Relaxed structures: Fm-3m KF(100) on R-3m RbNdS2(10-11)

9 cells of KF(100) on 4 of RbNdS2(10-11), with [01-3] along [1-210]; the film is strained by +4.9% and −1.2% in the plane and −0.5% along its normal. The learned potential PET-MAD placed the film on the substrate, for up to three pairs of terminations. DFT then relaxed up to 6 Å on each side of the interface, with the rest of the substrate held and the rest of the film rigid, and the same atoms of each slab alone.

The interface (63 F, 63 K, 24 Nd, 24 Rb and 48 S atoms), relaxed in r2SCAN+rVV10:
222
Lattice="-8.3916 0 0 4.1958 -15.4661 0 0 0 53.76" pbc="T T F"
Rb -2.137 -11.004 6.912
Rb -4.235 -3.271 6.912
S -4.149 -8.698 7.803
S -6.247 -0.966 7.803
S -0.051 -8.773 7.853
S -2.149 -1.04 7.853
Nd -4.211 -15.056 8.848
Nd -6.309 -7.323 8.848
Nd 0.013 -14.957 8.903
Nd -2.085 -7.224 8.903
S 2.127 -13.177 9.73
S -2.126 -13.113 9.668
S -4.224 -5.38 9.668
S 0.029 -5.443 9.73
Rb -4.235 -10.696 10.506
Rb 0.041 -10.709 10.526
Rb -6.333 -2.963 10.506
Rb -2.057 -2.976 10.526
S -2.109 -8.236 11.508
S 2.111 -8.236 11.498
S -4.207 -0.503 11.508
S 0.013 -0.503 11.498
Nd -2.101 -14.154 12.415
Nd 2.103 -14.175 12.425
Nd -4.198 -6.421 12.415
Nd 0.005 -6.442 12.425
S -4.196 -12.464 13.433
S 0 -12.464 13.433
S -6.294 -4.731 13.433
S -2.098 -4.731 13.433
Rb -2.098 -10.01 14.27
Rb 2.098 -10.01 14.27
Rb -4.196 -2.277 14.27
Rb 0 -2.277 14.27
S -2.098 -15.288 15.107
S 2.098 -15.288 15.107
S -4.196 -7.555 15.107
S 0 -7.555 15.107
Nd -4.196 -13.591 16.064
Nd 0 -13.591 16.064
Nd -6.294 -5.859 16.064
Nd -2.098 -5.859 16.064
S -2.098 -11.895 17.022
S 2.098 -11.895 17.022
S -4.196 -4.162 17.022
S 0 -4.162 17.022
Rb -4.196 -9.44 17.859
Rb 0 -9.44 17.859
Rb -6.294 -1.707 17.859
Rb -2.098 -1.707 17.859
S -4.196 -14.719 18.696
S 0 -14.719 18.696
S -6.294 -6.986 18.696
S -2.098 -6.986 18.696
Nd -2.098 -13.022 19.653
Nd 2.098 -13.022 19.653
Nd -4.196 -5.289 19.653
Nd 0 -5.289 19.653
S -4.196 -11.326 20.611
S 0 -11.326 20.611
S -6.294 -3.593 20.611
S -2.098 -3.593 20.611
Rb -2.098 -8.871 21.448
Rb 2.098 -8.871 21.448
Rb -4.196 -1.138 21.448
Rb 0 -1.138 21.448
S -2.098 -14.15 22.285
S 2.098 -14.15 22.285
S -4.196 -6.417 22.285
S 0 -6.417 22.285
Nd -4.193 -12.466 23.243
Nd 0.003 -12.478 23.245
Nd -6.298 -4.734 23.231
Nd -2.096 -4.744 23.229
S -2.09 -10.701 24.147
S 2.099 -10.699 24.142
S -4.188 -2.962 24.127
S -0.01 -2.961 24.137
Rb 0.042 -8.223 25.148
Rb -4.239 -8.216 25.192
Rb -6.337 -0.473 25.175
Rb -2.046 -0.482 25.204
S -4.201 -13.472 25.897
S 0.025 -13.521 25.936
S -6.324 -5.755 25.871
S -2.079 -5.801 25.909
Nd -4.21 -3.983 26.648
Nd -2.097 -11.687 26.701
Nd 2.126 -11.631 26.709
Nd 0.003 -3.916 26.693
S -4.146 -10.25 27.849
S -0.004 -10.25 27.771
S -6.267 -2.554 27.796
S -2.146 -2.592 27.848
Rb -1.989 -7.786 28.695
Rb -4.204 -0.162 28.681
F 0.946 -13.821 30.796
F -3.532 -6.798 30.83
K 0.218 -11.003 30.913
K -6.239 -7.689 30.895
K -4.293 -4.081 30.941
K -7.527 -2.449 30.867
K -4.875 -12.764 30.964
F -0.567 -8.362 31.003
F -2.304 -11.976 31.13
K -3.185 -9.566 31.102
F -6.847 -5.08 31.077
F -4.875 -1.424 31.062
K -2.23 -0.876 31.146
F -4.057 -15.306 31.155
K -1.643 -14.433 31.25
F 2.714 -10.255 31.242
K -0.985 -5.766 31.218
F -1.702 -3.364 31.281
K 1.021 -13.629 33.609
F -4.839 -12.787 33.643
F 0.256 -11.079 33.643
K -0.403 -8.491 33.634
F -6.217 -7.614 33.6
K -3.656 -6.761 33.588
F -4.315 -4.181 33.623
F -7.554 -2.447 33.638
K -4.092 -15.357 33.72
F -1.525 -14.477 33.749
K -2.284 -11.904 33.716
K -5.586 -10.208 33.736
F -2.991 -9.338 33.678
F -1.077 -5.914 33.732
K -6.867 -5.024 33.662
K -5.009 -1.606 33.667
F -2.451 -0.722 33.711
K -1.741 -3.313 33.764
F -4.111 -15.35 36.306
K -1.547 -14.491 36.306
F 1.017 -13.632 36.306
K -4.811 -12.773 36.306
F -2.246 -11.913 36.306
K 0.318 -11.054 36.306
F -5.51 -10.195 36.306
K -2.946 -9.336 36.306
F -0.382 -8.476 36.306
K -6.209 -7.617 36.306
F -3.645 -6.758 36.306
K -1.081 -5.899 36.306
F -6.909 -5.04 36.306
K -4.344 -4.18 36.306
F -1.78 -3.321 36.306
K -7.608 -2.462 36.306
F -5.044 -1.603 36.306
K -2.48 -0.744 36.306
K -4.111 -15.35 38.932
F -1.547 -14.491 38.932
K 1.017 -13.632 38.932
F -4.811 -12.773 38.932
K -2.246 -11.913 38.932
F 0.318 -11.054 38.932
K -5.51 -10.195 38.932
F -2.946 -9.336 38.932
K -0.382 -8.476 38.932
F -6.209 -7.617 38.932
K -3.645 -6.758 38.932
F -1.081 -5.899 38.932
K -6.909 -5.04 38.932
F -4.344 -4.18 38.932
K -1.78 -3.321 38.932
F -7.608 -2.462 38.932
K -5.044 -1.603 38.932
F -2.48 -0.744 38.932
F -4.111 -15.35 41.558
K -1.547 -14.491 41.558
F 1.017 -13.632 41.558
K -4.811 -12.773 41.558
F -2.246 -11.913 41.558
K 0.318 -11.054 41.558
F -5.51 -10.195 41.558
K -2.946 -9.336 41.558
F -0.382 -8.476 41.558
K -6.209 -7.617 41.558
F -3.645 -6.758 41.558
K -1.081 -5.899 41.558
F -6.909 -5.04 41.558
K -4.344 -4.18 41.558
F -1.78 -3.321 41.558
K -7.608 -2.462 41.558
F -5.044 -1.603 41.558
K -2.48 -0.744 41.558
K -4.101 -15.342 44.187
F -1.55 -14.489 44.2
K 1.027 -13.623 44.187
F -4.813 -12.77 44.2
K -2.237 -11.905 44.187
F 0.315 -11.052 44.2
K -5.5 -10.187 44.187
F -2.948 -9.333 44.2
K -0.372 -8.468 44.187
F -6.212 -7.615 44.2
K -3.635 -6.75 44.187
F -1.084 -5.896 44.2
K -6.899 -5.031 44.187
F -4.347 -4.178 44.2
K -1.77 -3.313 44.187
F -7.61 -2.459 44.2
K -5.034 -1.594 44.187
F -2.482 -0.741 44.2
F -4.114 -15.352 46.793
K -1.548 -14.49 46.814
F 1.015 -13.633 46.793
K -4.811 -12.772 46.814
F -2.249 -11.915 46.793
K 0.317 -11.054 46.814
F -5.512 -10.197 46.793
K -2.947 -9.335 46.814
F -0.384 -8.478 46.793
K -6.21 -7.617 46.814
F -3.647 -6.76 46.793
K -1.082 -5.898 46.814
F -6.911 -5.041 46.793
K -4.345 -4.18 46.814
F -1.783 -3.323 46.793
K -7.609 -2.461 46.814
F -5.046 -1.604 46.793
K -2.48 -0.743 46.814

The strained slab of Fm-3m KF(100) alone (63 F and 63 K atoms), relaxed in r2SCAN+rVV10:
126
Lattice="-8.3916 0 0 4.1958 -15.4661 0 0 0 28.8" pbc="T T F"
F -4.102 -15.336 6.537
K -1.537 -14.476 6.517
F 1.026 -13.617 6.537
K -4.801 -12.758 6.517
F -2.237 -11.899 6.537
K 0.328 -11.039 6.517
F -5.5 -10.181 6.537
K -2.936 -9.321 6.517
F -0.372 -8.462 6.537
K -6.199 -7.602 6.517
F -3.636 -6.744 6.537
K -1.071 -5.884 6.517
F -6.899 -5.025 6.537
K -4.335 -4.166 6.517
F -1.771 -3.307 6.537
K -7.598 -2.447 6.517
F -5.034 -1.588 6.537
K -2.47 -0.729 6.517
K -4.101 -15.335 9.149
F -1.538 -14.476 9.139
K 1.027 -13.617 9.149
F -4.801 -12.758 9.139
K -2.236 -11.899 9.149
F 0.327 -11.039 9.139
K -5.5 -10.18 9.149
F -2.936 -9.321 9.139
K -0.371 -8.462 9.149
F -6.2 -7.602 9.139
K -3.635 -6.743 9.149
F -1.071 -5.884 9.139
K -6.898 -5.025 9.149
F -4.335 -4.165 9.139
K -1.77 -3.306 9.149
F -7.598 -2.447 9.139
K -5.033 -1.588 9.149
F -2.47 -0.729 9.139
F -4.101 -15.336 11.774
K -1.536 -14.477 11.774
F 1.028 -13.617 11.774
K -4.8 -12.758 11.774
F -2.236 -11.899 11.774
K 0.328 -11.04 11.774
F -5.499 -10.18 11.774
K -2.935 -9.321 11.774
F -0.371 -8.462 11.774
K -6.198 -7.603 11.774
F -3.634 -6.744 11.774
K -1.07 -5.884 11.774
F -6.898 -5.025 11.774
K -4.334 -4.166 11.774
F -1.77 -3.307 11.774
K -7.597 -2.447 11.774
F -5.033 -1.588 11.774
K -2.469 -0.729 11.774
K -4.101 -15.336 14.4
F -1.536 -14.477 14.4
K 1.028 -13.617 14.4
F -4.8 -12.758 14.4
K -2.236 -11.899 14.4
F 0.328 -11.04 14.4
K -5.499 -10.18 14.4
F -2.935 -9.321 14.4
K -0.371 -8.462 14.4
F -6.198 -7.603 14.4
K -3.634 -6.744 14.4
F -1.07 -5.884 14.4
K -6.898 -5.025 14.4
F -4.334 -4.166 14.4
K -1.77 -3.307 14.4
F -7.597 -2.447 14.4
K -5.033 -1.588 14.4
F -2.469 -0.729 14.4
F -4.101 -15.336 17.026
K -1.536 -14.477 17.026
F 1.028 -13.617 17.026
K -4.8 -12.758 17.026
F -2.236 -11.899 17.026
K 0.328 -11.04 17.026
F -5.499 -10.18 17.026
K -2.935 -9.321 17.026
F -0.371 -8.462 17.026
K -6.198 -7.603 17.026
F -3.634 -6.744 17.026
K -1.07 -5.884 17.026
F -6.898 -5.025 17.026
K -4.334 -4.166 17.026
F -1.77 -3.307 17.026
K -7.597 -2.447 17.026
F -5.033 -1.588 17.026
K -2.469 -0.729 17.026
K -4.091 -15.327 19.655
F -1.539 -14.474 19.668
K 1.038 -13.609 19.655
F -4.802 -12.756 19.668
K -2.226 -11.89 19.655
F 0.326 -11.037 19.668
K -5.489 -10.172 19.655
F -2.938 -9.319 19.668
K -0.361 -8.454 19.655
F -6.201 -7.6 19.668
K -3.624 -6.735 19.655
F -1.073 -5.882 19.668
K -6.888 -5.017 19.655
F -4.336 -4.163 19.668
K -1.76 -3.298 19.655
F -7.6 -2.445 19.668
K -5.023 -1.58 19.655
F -2.471 -0.727 19.668
F -4.103 -15.337 22.261
K -1.537 -14.476 22.283
F 1.025 -13.619 22.261
K -4.801 -12.758 22.283
F -2.238 -11.9 22.261
K 0.328 -11.039 22.283
F -5.501 -10.182 22.261
K -2.936 -9.321 22.283
F -0.373 -8.463 22.261
K -6.199 -7.602 22.283
F -3.637 -6.745 22.261
K -1.071 -5.884 22.283
F -6.9 -5.027 22.261
K -4.334 -4.165 22.283
F -1.772 -3.308 22.261
K -7.598 -2.447 22.283
F -5.035 -1.59 22.261
K -2.47 -0.728 22.283
